Relaxed point defects in In2TeO6 (P321)

Each is one defect in a periodic cell, named by the atoms that it adds and removes. Nearby atoms may have rearranged, and its site needn't be the most stable one. Unless it was free, the lattice is the bulk crystal's, which may come from another functional.

Te in place of one In atom (In17O54Te10, charge +3), loosely relaxed in r2SCAN+rVV10:
81
Lattice="8.9034 0 -4.8228 -4.4517 7.7105 -4.8228 4.4517 7.7105 4.8228" pbc="T T T"
In 5.755 5.478 -7.262
In 1.825 7.708 -7.236
In 5.681 9.901 -7.204
O 4.417 4.16 -6.217
O 7.574 9.36 -6.206
O 1.412 9.561 -6.156
O 7.446 4.601 -6.082
O 0.217 6.7 -6.1
O 5.733 11.83 -6.136
O 3.141 6.767 -5.867
O 5.912 7.057 -5.864
O 4.243 9.273 -5.736
In 2.855 4.79 -4.88
In -1.194 7.689 -4.897
In 7.246 2.845 -4.807
Te 4.446 7.631 -4.797
In 2.785 10.627 -4.839
In 7.227 12.573 -4.806
In 7.71 7.745 -4.728
O 8.739 13.828 -3.77
O 7.63 0.921 -3.73
O 4.28 6.071 -3.74
O -2.992 8.324 -3.75
O 5.822 8.34 -3.695
O 2.977 8.492 -3.636
O 9.177 8.716 -3.574
O 7.461 10.855 -3.559
O 2.962 3.194 -3.501
O 5.704 3.55 -3.527
O 8.83 3.526 -3.456
O 7.597 5.996 -3.483
O 0.297 8.586 -3.472
O 1.222 11.212 -3.509
O 5.841 13.572 -3.457
O -1.286 6.041 -3.431
O 1.48 6.047 -3.384
O 4.337 11.234 -3.442
Te 8.947 10.278 -2.467
In 1.263 13.187 -2.451
In 1.321 2.238 -2.392
Te 4.455 2.584 -2.437
Te -0.018 5.123 -2.356
Te 8.939 5.128 -2.388
In 5.796 5.437 -2.421
Te 1.73 7.712 -2.404
In 10.77 7.704 -2.426
In 5.801 10.011 -2.41
Te -0.059 10.297 -2.445
Te 4.423 12.849 -2.382
O 4.376 4.189 -1.352
O 1.465 9.387 -1.429
O 7.603 9.41 -1.388
O 10.361 9.556 -1.388
O 3.12 1.741 -1.321
O 1.268 4.214 -1.31
O 7.451 4.572 -1.299
O 9.156 6.707 -1.314
O 0.307 6.839 -1.328
O -0.052 11.832 -1.342
O 5.686 11.884 -1.275
O 2.931 12.258 -1.303
O 2.993 6.941 -1.18
O -0.151 1.598 -1.052
O 12.086 6.761 -1.098
O 5.863 7.083 -1.115
O 4.292 9.344 -1.096
O 1.427 14.773 -1.101
In 2.809 4.797 0.008
In 7.78 7.703 -0.021
Te 13.344 7.705 -0.006
Te 4.482 7.787 -0.028
In 2.865 10.616 0.018
O 4.262 6.139 0.92
O 5.924 8.386 1.038
O 3.183 8.666 1.047
O 2.954 3.069 1.266
O 1.452 5.847 1.335
O 9.109 8.712 1.316
O 1.304 11.269 1.273
O 4.468 11.323 1.331
O 7.536 6 1.351

Te in place of one In atom (In17O54Te10, charge +1), loosely relaxed in r2SCAN+rVV10:
81
Lattice="8.9034 0 -4.8228 -4.4517 7.7105 -4.8228 4.4517 7.7105 4.8228" pbc="T T T"
In 5.732 5.439 -7.208
In 1.861 7.713 -7.241
In 5.755 9.981 -7.211
O 4.367 4.148 -6.176
O 7.571 9.412 -6.188
O 1.395 9.54 -6.176
O 7.429 4.566 -6.115
O 0.205 6.716 -6.115
O 5.708 11.873 -6.11
O 3.151 6.775 -5.889
O 5.896 7.067 -5.904
O 4.282 9.282 -5.902
In 7.26 2.871 -4.833
In 2.8 4.852 -4.823
Te -1.158 7.715 -4.823
Te 4.446 7.706 -4.826
In 7.747 7.707 -4.814
In 2.803 10.562 -4.838
In 7.255 12.558 -4.818
O 7.624 0.945 -3.752
O 4.297 6.121 -3.764
O -2.98 8.392 -3.795
O 5.894 8.363 -3.766
O 3.143 8.631 -3.773
O 8.754 13.853 -3.757
O 2.972 3.155 -3.532
O 8.826 3.546 -3.456
O 5.715 3.552 -3.534
O 1.406 5.882 -3.465
O -1.351 6.037 -3.451
O 7.565 6.004 -3.457
O 0.205 8.695 -3.525
O 9.131 8.708 -3.541
O 7.43 10.874 -3.527
O 1.253 11.248 -3.536
O 4.377 11.236 -3.467
O 5.881 13.577 -3.45
In 1.282 2.274 -2.451
Te 4.465 2.575 -2.467
Te 0.015 5.147 -2.358
Te 8.903 5.141 -2.376
In 5.755 5.458 -2.408
In 1.876 7.708 -2.392
In 10.742 7.707 -2.428
In 5.766 9.949 -2.405
Te 0.002 10.303 -2.423
Te 8.908 10.275 -2.449
Te 4.46 12.817 -2.4
In 1.321 13.154 -2.441
O 3.099 1.682 -1.369
O 4.366 4.148 -1.368
O 7.575 9.407 -1.364
O 1.424 9.552 -1.369
O 10.335 9.555 -1.369
O -0.069 11.89 -1.357
O 1.263 4.157 -1.295
O 7.426 4.545 -1.291
O 0.225 6.732 -1.3
O 9.137 6.712 -1.292
O 5.702 11.864 -1.289
O 2.982 12.261 -1.297
O -0.138 1.583 -1.066
O 3.169 6.772 -1.052
O 12.069 6.78 -1.078
O 5.906 7.053 -1.058
O 4.301 9.291 -1.058
O 1.473 14.743 -1.035
In 2.807 4.849 0.012
Te 4.459 7.708 0.007
In 7.76 7.706 -0.011
Te 13.324 7.714 -0.006
In 2.799 10.566 -0.002
O 4.298 6.125 1.074
O 5.911 8.349 1.081
O 3.172 8.642 1.073
O 2.983 3.151 1.294
O 9.126 8.693 1.302
O 1.255 11.269 1.294
O 1.418 5.86 1.36
O 7.583 6.005 1.364
O 4.357 11.287 1.359

Te in place of one In atom (In17O54Te10, charge +2, atomic moments summing to 0.9 μB), loosely relaxed in r2SCAN+rVV10:
81
Lattice="8.9034 0 -4.8228 -4.4517 7.7105 -4.8228 4.4517 7.7105 4.8228" pbc="T T T"
In 5.75 5.47 -7.257
In 1.828 7.71 -7.235
In 5.706 9.927 -7.225
O 4.401 4.159 -6.208
O 7.567 9.385 -6.202
O 1.416 9.564 -6.17
O 7.43 4.578 -6.09
O 0.221 6.702 -6.1
O 5.725 11.848 -6.135
O 3.152 6.773 -5.886
O 5.913 7.059 -5.879
O 4.273 9.295 -5.801
In 2.841 4.813 -4.864
In -1.183 7.694 -4.875
In 7.245 2.845 -4.811
Te 4.451 7.67 -4.822
In 7.722 7.739 -4.759
In 2.795 10.618 -4.843
In 7.23 12.571 -4.81
O -2.996 8.332 -3.75
O 8.74 13.828 -3.77
O 7.622 0.922 -3.738
O 4.277 6.107 -3.748
O 5.85 8.349 -3.718
O 3.041 8.565 -3.73
O 9.165 8.714 -3.565
O 2.965 3.187 -3.509
O 8.824 3.536 -3.46
O 5.702 3.554 -3.533
O 7.589 6.002 -3.482
O 0.266 8.626 -3.484
O 7.448 10.86 -3.549
O 1.232 11.229 -3.518
O 5.852 13.571 -3.454
O -1.307 6.021 -3.443
O 1.45 5.961 -3.413
O 4.35 11.238 -3.444
Te 8.933 10.278 -2.462
In 1.319 2.238 -2.394
Te 4.454 2.583 -2.442
Te -0.025 5.109 -2.363
Te 8.928 5.135 -2.389
In 5.782 5.45 -2.429
Te 1.77 7.711 -2.409
In 10.763 7.706 -2.424
In 5.786 9.991 -2.405
Te -0.048 10.308 -2.444
Te 4.436 12.844 -2.375
In 1.287 13.177 -2.432
O 4.377 4.186 -1.361
O 7.594 9.407 -1.382
O 1.435 9.466 -1.401
O 10.348 9.554 -1.381
O 3.122 1.732 -1.331
O 1.256 4.19 -1.3
O 7.442 4.572 -1.302
O 9.148 6.711 -1.311
O 0.272 6.793 -1.325
O -0.07 11.857 -1.35
O 5.694 11.873 -1.276
O 2.949 12.251 -1.296
O 12.072 6.773 -1.082
O 3.06 6.86 -1.093
O 5.882 7.069 -1.093
O 4.287 9.308 -1.087
O 1.434 14.773 -1.089
O -0.149 1.596 -1.049
In 2.811 4.816 0.004
Te 4.48 7.749 -0.005
In 7.776 7.7 -0.015
Te 13.346 7.705 -0.003
In 2.842 10.59 0.015
O 4.288 6.122 0.985
O 5.926 8.374 1.052
O 3.187 8.655 1.065
O 2.958 3.099 1.265
O 1.441 5.855 1.34
O 9.113 8.711 1.309
O 1.287 11.266 1.279
O 4.432 11.285 1.343
O 7.553 5.999 1.359

In in place of one O atom (In19O53Te9, charge +1), loosely relaxed in r2SCAN+rVV10:
81
Lattice="8.9034 0 -4.8228 -4.4517 7.7105 -4.8228 4.4517 7.7105 4.8228" pbc="T T T"
In 5.713 9.877 -7.297
In 5.752 5.459 -7.22
In 1.866 7.689 -7.221
O 1.359 9.455 -6.157
O 7.53 9.507 -6.165
O 4.411 4.158 -6.144
O 7.42 4.528 -6.137
O 5.911 7.148 -5.96
O 0.236 6.756 -5.945
O 3.199 6.799 -5.866
O 4.334 9.371 -5.823
In 4.865 12.627 -5.004
In 7.19 2.779 -4.909
In 7.757 7.784 -4.878
In 7.497 12.396 -4.888
In 2.88 4.857 -4.77
In -1.199 7.739 -4.798
Te 4.496 7.709 -4.804
In 2.64 10.423 -4.802
O 7.6 0.865 -3.795
O 8.908 3.361 -3.795
O 4.415 6.1 -3.772
O -3.029 8.341 -3.812
O 8.763 13.805 -3.794
O 7.485 5.947 -3.673
O 5.93 8.383 -3.748
O 3.17 8.604 -3.741
O 2.999 3.141 -3.526
O 5.767 3.493 -3.472
O 1.423 5.854 -3.472
O -1.36 5.993 -3.482
O 0.181 8.745 -3.533
O 9.084 8.682 -3.492
O 1.211 11.266 -3.55
O 7.419 10.848 -3.447
O 4.32 11.298 -3.318
O 5.866 13.51 -3.202
Te 8.976 5.086 -2.923
In 1.354 13.199 -2.499
In 1.288 2.257 -2.421
Te 4.453 2.532 -2.443
Te -0.021 5.13 -2.413
In 1.82 7.685 -2.41
In 10.722 7.677 -2.397
In 5.752 9.956 -2.367
Te -0.004 10.294 -2.444
Te 8.886 10.265 -2.401
In 5.833 5.404 -2.33
Te 4.45 12.858 -2.066
O 4.42 4.115 -1.357
O 0.169 6.734 -1.357
O 1.398 9.518 -1.373
O 10.293 9.512 -1.357
O 0.117 11.852 -1.351
O 3.089 1.729 -1.341
O 1.261 4.172 -1.343
O 7.542 9.472 -1.291
O -0.202 1.514 -1.15
O 3.23 6.764 -1.165
O 9.093 6.802 -1.226
O 2.908 12.265 -1.175
O 7.424 4.429 -1.132
O 12.084 6.723 -1.136
O 5.933 7.069 -1.069
O 4.281 9.299 -1.051
O 5.693 11.809 -1.103
O 1.462 14.743 -1.098
In 2.869 4.832 -0.114
Te 4.443 7.697 -0.026
In 7.726 7.809 0.01
In 2.742 10.51 0.044
O 1.445 6.049 0.981
O 4.318 6.09 1.003
O 3.115 8.577 1.033
O 5.877 8.336 1.082
O 9.128 8.669 1.324
O 1.205 11.241 1.306
O 2.912 3.294 1.411
O 7.703 5.978 1.413
O 4.333 11.232 1.361
Te 4.432 7.667 4.755

In in place of one O atom (In19O53Te9, charge +3), loosely relaxed in r2SCAN+rVV10:
81
Lattice="8.9034 0 -4.8228 -4.4517 7.7105 -4.8228 4.4517 7.7105 4.8228" pbc="T T T"
In 5.758 5.472 -7.397
In 5.658 9.992 -7.405
In 1.906 7.648 -7.184
O 7.445 9.623 -6.314
O 4.454 4.219 -6.162
O 1.483 9.541 -6.191
O 5.593 11.872 -6.163
O 0.291 6.687 -6.09
O 7.396 4.514 -6.043
O 4.377 9.266 -5.873
O 3.245 6.761 -5.779
O 6.03 6.955 -5.843
In 7.973 8.215 -5.009
In -1.121 7.682 -4.85
In 7.199 12.516 -4.876
In 7.214 2.607 -4.79
In 2.821 4.821 -4.824
Te 4.545 7.731 -4.784
In 2.873 10.532 -4.806
In 6.767 5.545 -4.334
O 4.635 6.055 -3.75
O 6.063 8.368 -3.798
O 8.695 13.778 -3.79
O 7.693 0.849 -3.69
O -2.982 8.258 -3.728
O 3.281 8.611 -3.678
O 7.463 10.851 -3.55
O 1.314 11.254 -3.551
O 3.034 3.18 -3.499
O 5.785 3.635 -3.456
O 8.701 3.556 -3.486
O 0.21 8.709 -3.532
O 4.414 11.249 -3.465
O 5.9 13.562 -3.461
O 1.49 5.872 -3.398
O -1.288 5.996 -3.443
O 9.123 8.705 -3.423
Te -0.031 10.353 -2.561
In 1.339 2.29 -2.354
Te 4.495 2.523 -2.44
Te 0.041 5.149 -2.371
In 10.729 7.695 -2.368
In 1.846 7.756 -2.395
In 5.779 9.953 -2.39
Te 8.909 10.326 -2.397
Te 4.485 12.839 -2.377
In 1.345 13.173 -2.445
Te 8.791 5.17 -2.34
In 5.438 5.457 -1.8
O 3.155 1.568 -1.462
O -0.124 11.928 -1.472
O 10.32 9.542 -1.352
O 9.037 6.755 -1.29
O 1.236 9.53 -1.301
O 7.582 9.513 -1.286
O 5.736 11.86 -1.288
O 2.993 12.252 -1.305
O 4.238 3.984 -1.21
O 1.219 4.17 -1.237
O 7.317 4.584 -1.198
O 0.2 6.718 -1.224
O 3.275 6.768 -1.151
O 12.054 6.765 -1.077
O 5.943 7.271 -1.087
O 4.258 9.359 -1.053
O -0.122 1.535 -1.04
O 1.479 14.702 -1.048
Te 4.448 7.803 0.029
In 2.781 10.592 -0.018
Te 0.026 15.348 -0.016
In 2.689 4.946 0.067
In 7.776 7.791 0.08
O 4.38 6.118 0.952
O 3.075 8.618 1.035
O 5.882 8.415 1.115
O 2.938 3.176 1.168
O 9.278 8.748 1.23
O 1.268 11.246 1.298
O 1.324 5.909 1.374
O 7.607 6.045 1.383
O 4.353 11.26 1.427

In in place of one O atom (In19O53Te9, charge +5), loosely relaxed in r2SCAN+rVV10:
81
Lattice="8.9034 0 -4.8228 -4.4517 7.7105 -4.8228 4.4517 7.7105 4.8228" pbc="T T T"
In 5.425 9.913 -7.691
In 1.919 7.702 -7.396
In 5.812 5.478 -7.168
O 0.28 6.707 -6.258
O 4.319 4.185 -6.232
O 1.478 9.529 -6.244
O 7.434 4.569 -6.143
O 7.253 9.579 -6.141
O 3.164 6.789 -5.983
O 4.339 9.323 -5.91
O 5.908 7.072 -5.805
In 7.197 2.905 -4.893
In -1.047 7.647 -4.913
Te 4.378 7.681 -4.851
In 7.737 7.748 -4.87
In 5.789 10.519 -4.864
In 2.733 4.879 -4.835
In 2.575 10.446 -4.723
In 7.704 12.726 -4.552
O -2.841 8.389 -3.962
O 4.197 6.145 -3.793
O 3.055 8.591 -3.82
O 5.798 8.564 -3.783
O 7.845 1.087 -3.719
O 8.794 3.771 -3.668
O 3.034 3.205 -3.551
O 9.998 11.345 -3.615
O 5.916 13.473 -3.551
O 8.907 14.077 -3.645
O 5.786 3.619 -3.454
O 1.388 5.946 -3.489
O -1.339 6.022 -3.489
O 0.085 8.74 -3.453
O 9.062 8.724 -3.533
O 7.328 10.923 -3.495
O 1.11 11.276 -3.526
O 7.375 6.051 -3.379
O 4.353 11.095 -3.419
Te 8.881 5.325 -2.564
In 1.341 2.305 -2.474
Te 4.491 2.56 -2.485
In 1.327 13.142 -2.47
Te 0.003 5.157 -2.425
In 5.524 5.528 -2.401
Te -0.169 10.324 -2.433
Te 8.901 10.288 -2.439
Te 4.472 12.812 -2.421
In 1.781 7.765 -2.337
In 10.793 7.761 -2.348
In 5.738 9.82 -1.985
O 3.165 1.667 -1.442
O 1.268 4.18 -1.355
O 9.083 6.79 -1.373
O 10.345 9.611 -1.413
O -0.207 11.947 -1.398
O 2.981 12.216 -1.378
O 4.453 4.102 -1.296
O 0.198 6.712 -1.254
O 7.625 9.411 -1.308
O 1.212 9.6 -1.308
O 5.685 11.836 -1.296
O -0.156 1.622 -1.169
O 1.474 14.738 -1.175
O 8.847 4.158 -1.095
O 3.149 6.732 -1.096
O 5.869 7.076 -1.078
O 4.054 9.212 -1.093
O 12.032 6.831 -0.937
Te 0.104 0.076 -0.119
In 2.81 4.831 -0.072
Te 4.374 7.682 0.034
In 2.724 10.601 0.024
In 7.752 7.7 0.056
O 5.874 8.441 0.961
O 4.267 6.118 1.083
O 3.098 8.638 1.073
O 7.601 5.881 1.223
O 9.237 8.734 1.196
O 2.795 3.247 1.347
O 4.354 11.277 1.312
O 1.523 5.889 1.415

In in place of one O atom (In19O53Te9, charge +2, atomic moments summing to 0.8 μB), loosely relaxed in r2SCAN+rVV10:
81
Lattice="8.9034 0 -4.8228 -4.4517 7.7105 -4.8228 4.4517 7.7105 4.8228" pbc="T T T"
In 1.879 7.691 -7.25
In 5.719 9.841 -7.308
In 5.784 5.454 -7.185
O 4.383 4.163 -6.175
O 1.36 9.452 -6.18
O 7.524 9.509 -6.159
O 7.429 4.531 -6.125
O 0.263 6.747 -5.981
O 5.914 7.163 -5.961
O 3.191 6.814 -5.874
O 4.35 9.398 -5.808
In 7.193 2.79 -4.9
In 7.764 7.769 -4.869
In 4.796 12.697 -4.948
In 2.877 4.859 -4.768
In -1.178 7.726 -4.815
Te 4.49 7.718 -4.809
In 2.622 10.414 -4.827
In 7.623 12.446 -4.76
O -2.999 8.359 -3.857
O 7.637 0.894 -3.776
O 4.402 6.101 -3.792
O 8.885 3.379 -3.726
O 5.932 8.353 -3.736
O 3.175 8.617 -3.739
O 8.803 13.86 -3.732
O 7.514 5.931 -3.61
O 1.219 11.265 -3.552
O 10.073 11.268 -3.551
O 2.992 3.129 -3.544
O 5.75 3.502 -3.487
O 1.429 5.856 -3.469
O -1.347 5.999 -3.477
O 0.188 8.738 -3.537
O 9.089 8.683 -3.493
O 7.394 10.833 -3.479
O 4.351 11.303 -3.361
O 5.903 13.479 -3.257
Te 8.965 5.066 -2.824
Te 4.447 2.528 -2.459
Te -0.016 10.289 -2.452
In 1.357 13.192 -2.519
In 1.285 2.259 -2.426
Te -0.009 5.132 -2.408
In 1.822 7.695 -2.407
In 10.74 7.681 -2.398
In 5.737 9.927 -2.375
Te 8.887 10.266 -2.417
In 5.793 5.415 -2.347
Te 4.46 12.844 -2.066
O 3.093 1.696 -1.373
O 4.406 4.106 -1.36
O 1.39 9.538 -1.372
O 10.3 9.527 -1.373
O 0.057 11.876 -1.389
O 1.255 4.157 -1.333
O 0.189 6.726 -1.336
O 9.072 6.787 -1.255
O 7.538 9.476 -1.318
O -0.221 1.505 -1.167
O 7.434 4.435 -1.192
O 3.216 6.758 -1.152
O 2.911 12.256 -1.196
O 5.929 7.056 -1.058
O 4.274 9.294 -1.05
O 5.701 11.799 -1.121
O 1.445 14.718 -1.103
O 12.026 6.704 -1.046
In 2.853 4.827 -0.102
Te 4.436 7.692 -0.022
In 7.706 7.845 0.002
In 2.74 10.51 0.051
O 4.297 6.098 1.022
O 3.113 8.582 1.035
O 1.438 6.003 1.07
O 5.872 8.333 1.084
O 9.144 8.665 1.294
O 2.907 3.26 1.386
O 7.73 5.969 1.391
O 4.329 11.238 1.36
Te 4.444 7.683 4.756

In in place of one O atom (In19O53Te9, charge +4, atomic moments summing to 0.7 μB), loosely relaxed in r2SCAN+rVV10:
81
Lattice="8.9034 0 -4.8228 -4.4517 7.7105 -4.8228 4.4517 7.7105 4.8228" pbc="T T T"
In 5.771 5.464 -7.432
In 5.658 9.967 -7.421
In 1.915 7.644 -7.194
O 7.442 9.612 -6.319
O 4.474 4.225 -6.154
O 1.497 9.548 -6.2
O 7.405 4.473 -6.059
O 0.298 6.688 -6.105
O 5.653 11.819 -6.102
O 6.028 6.943 -5.851
O 4.383 9.282 -5.873
O 3.249 6.765 -5.778
In 7.97 8.2 -5.012
In -1.107 7.675 -4.859
In 7.214 2.572 -4.8
In 2.803 4.818 -4.839
Te 4.544 7.741 -4.79
In 2.851 10.521 -4.795
In 7.258 12.514 -4.837
In 6.611 5.427 -4.417
O 6.071 8.341 -3.792
O 8.694 13.796 -3.78
O 7.733 0.868 -3.666
O 4.622 6.053 -3.744
O -2.967 8.255 -3.74
O 3.288 8.612 -3.675
O 4.845 1.049 -3.598
O 1.297 11.264 -3.564
O 3.049 3.189 -3.497
O 5.812 3.626 -3.462
O 8.669 3.642 -3.46
O 0.214 8.716 -3.541
O 7.461 10.842 -3.539
O 4.403 11.25 -3.483
O 5.9 13.564 -3.48
O 1.502 5.876 -3.396
O 10.184 5.903 -3.427
O -1.276 5.996 -3.443
O 9.108 8.692 -3.411
Te -0.037 10.353 -2.56
In 1.344 13.177 -2.457
In 1.346 2.297 -2.356
Te 4.497 2.521 -2.434
Te 0.055 5.149 -2.375
In 10.739 7.711 -2.378
In 1.842 7.764 -2.393
In 5.771 9.948 -2.397
Te 8.905 10.321 -2.391
Te 4.482 12.843 -2.393
Te 8.883 5.134 -2.225
In 5.399 5.496 -1.784
O 3.16 1.566 -1.465
O -0.121 11.932 -1.475
O 9.025 6.762 -1.283
O 1.234 9.535 -1.305
O 7.575 9.524 -1.273
O 10.31 9.531 -1.348
O 5.732 11.859 -1.308
O 2.991 12.262 -1.318
O 4.256 3.98 -1.203
O 1.223 4.167 -1.23
O 7.32 4.622 -1.229
O 0.204 6.704 -1.212
O 3.277 6.768 -1.153
O 12.041 6.776 -1.067
O 5.944 7.289 -1.077
O 4.253 9.364 -1.054
O -0.115 1.543 -1.04
O 1.481 14.696 -1.05
Te 4.44 7.817 0.034
In 2.779 10.605 -0.03
Te 0.036 15.352 -0.024
In 2.688 4.947 0.063
In 7.76 7.823 0.104
O 4.357 6.128 0.958
O 3.063 8.632 1.028
O 5.87 8.414 1.131
O 2.918 3.185 1.176
O 1.258 11.237 1.291
O 7.605 6.05 1.363
O 4.365 11.264 1.42

In in place of one Te atom (In19O54Te8, charge -3), loosely relaxed in r2SCAN+rVV10:
81
Lattice="8.9034 0 -4.8228 -4.4517 7.7105 -4.8228 4.4517 7.7105 4.8228" pbc="T T T"
In 4.452 7.711 -9.622
In 5.73 5.49 -7.29
In 1.889 7.714 -7.291
In 5.734 9.926 -7.291
O 4.361 4.125 -6.161
O 7.601 9.425 -6.159
O 1.391 9.581 -6.16
O 7.402 4.555 -6.116
O 0.244 6.731 -6.116
O 5.709 11.844 -6.117
O 3.121 6.811 -5.826
O 5.896 7.005 -5.824
O 4.34 9.313 -5.823
In 7.267 2.821 -4.824
In 2.799 4.834 -4.825
In -1.191 7.717 -4.824
Te 4.452 7.709 -4.796
In 7.769 7.716 -4.826
In 2.787 10.579 -4.824
In 7.279 12.593 -4.824
O 4.28 6.129 -3.73
O 5.905 8.349 -3.728
O 3.168 8.647 -3.73
O 7.564 1.125 -3.611
O -2.807 8.309 -3.613
O 8.601 13.696 -3.614
O 2.947 3.174 -3.502
O 5.674 3.571 -3.546
O 8.876 3.598 -3.495
O 1.417 5.839 -3.458
O -1.322 5.934 -3.495
O 7.588 6.018 -3.458
O 0.255 8.719 -3.546
O 9.131 8.674 -3.502
O 7.425 10.838 -3.545
O 1.274 11.279 -3.502
O 4.348 11.272 -3.458
O 5.799 13.598 -3.494
Te 4.439 2.595 -2.435
Te -0.017 5.096 -2.382
Te 8.948 5.149 -2.382
In 5.785 5.447 -2.436
In 1.824 7.688 -2.435
In 5.745 9.995 -2.436
Te 0.027 10.274 -2.435
Te 8.889 10.256 -2.434
Te 4.42 12.884 -2.382
In 1.268 2.155 -2.317
In 10.853 7.732 -2.316
In 1.234 13.243 -2.317
O 4.387 4.201 -1.361
O 7.523 9.41 -1.361
O 1.444 9.521 -1.36
O 3.122 1.806 -1.301
O 1.256 4.166 -1.286
O 7.446 4.53 -1.325
O 0.202 6.706 -1.325
O 9.118 6.714 -1.284
O 10.229 9.512 -1.299
O 0.002 11.812 -1.303
O 5.708 11.893 -1.326
O 2.98 12.248 -1.285
O -0.366 1.678 -1.23
O 12.081 6.555 -1.229
O 1.637 14.896 -1.23
O 3.163 6.772 -1.112
O 5.908 7.061 -1.11
O 4.284 9.295 -1.112
Te 4.451 7.71 -0.053
In 2.8 4.86 0.002
In 7.746 7.705 0.001
In 2.809 10.564 0.002
O 4.344 6.113 0.983
O 5.888 8.417 0.982
O 3.12 8.6 0.982
O 3.012 3.225 1.337
O 1.415 5.906 1.334
O 7.532 5.983 1.334
O 9.055 8.705 1.338
O 1.288 11.199 1.338
O 4.407 11.241 1.334

In in place of one Te atom (In19O54Te8, charge -2, atomic moments summing to 0.9 μB), loosely relaxed in r2SCAN+rVV10:
81
Lattice="8.9034 0 -4.8228 -4.4517 7.7105 -4.8228 4.4517 7.7105 4.8228" pbc="T T T"
In 4.452 7.709 -9.63
In 5.743 5.482 -7.28
In 1.878 7.71 -7.28
In 5.736 9.939 -7.281
O 4.358 4.145 -6.178
O 7.588 9.414 -6.175
O 1.408 9.576 -6.176
O 7.409 4.556 -6.114
O 0.244 6.725 -6.115
O 5.702 11.847 -6.116
O 3.131 6.805 -5.845
O 5.896 7.017 -5.842
O 4.329 9.307 -5.842
In 7.257 2.845 -4.821
In 2.799 4.839 -4.825
In -1.167 7.71 -4.825
Te 4.451 7.71 -4.805
In 7.764 7.714 -4.826
In 2.792 10.577 -4.825
In 7.258 12.571 -4.826
O 4.281 6.13 -3.737
O 5.904 8.352 -3.736
O 3.166 8.645 -3.738
O 7.57 1.104 -3.635
O -2.828 8.315 -3.638
O 8.616 13.711 -3.639
O 2.957 3.173 -3.509
O 5.68 3.573 -3.546
O 8.861 3.591 -3.485
O 1.42 5.842 -3.455
O -1.319 5.949 -3.484
O 7.582 6.019 -3.457
O 0.252 8.712 -3.546
O 9.127 8.685 -3.509
O 7.419 10.845 -3.546
O 1.269 11.272 -3.509
O 4.352 11.267 -3.456
O 5.815 13.589 -3.484
Te 4.447 2.591 -2.44
Te -0.006 5.103 -2.377
Te 8.935 5.151 -2.379
In 5.773 5.453 -2.427
In 1.834 7.693 -2.427
In 5.745 9.983 -2.427
Te 0.018 10.273 -2.441
Te 8.888 10.268 -2.442
Te 4.426 12.872 -2.378
In 1.288 2.183 -2.339
In 10.817 7.732 -2.339
In 1.252 13.214 -2.338
O 4.387 4.189 -1.359
O 7.535 9.415 -1.36
O 1.434 9.528 -1.36
O 3.129 1.778 -1.318
O 1.258 4.162 -1.281
O 7.439 4.537 -1.317
O 0.21 6.706 -1.315
O 9.118 6.716 -1.281
O 10.251 9.532 -1.32
O -0.025 11.823 -1.32
O 5.706 11.884 -1.316
O 2.979 12.248 -1.281
O -0.334 1.672 -1.207
O 12.065 6.585 -1.203
O 1.617 14.868 -1.206
O 3.163 6.774 -1.095
O 5.906 7.062 -1.094
O 4.285 9.292 -1.096
In 2.803 4.857 0.002
Te 4.451 7.71 -0.033
In 7.746 7.709 0.002
In 2.806 10.563 0.001
O 4.332 6.116 1.009
O 5.892 8.404 1.006
O 3.13 8.61 1.009
O 3.001 3.209 1.324
O 7.539 5.993 1.349
O 9.074 8.706 1.325
O 1.278 11.216 1.322
O 1.422 5.896 1.35
O 4.395 11.236 1.352
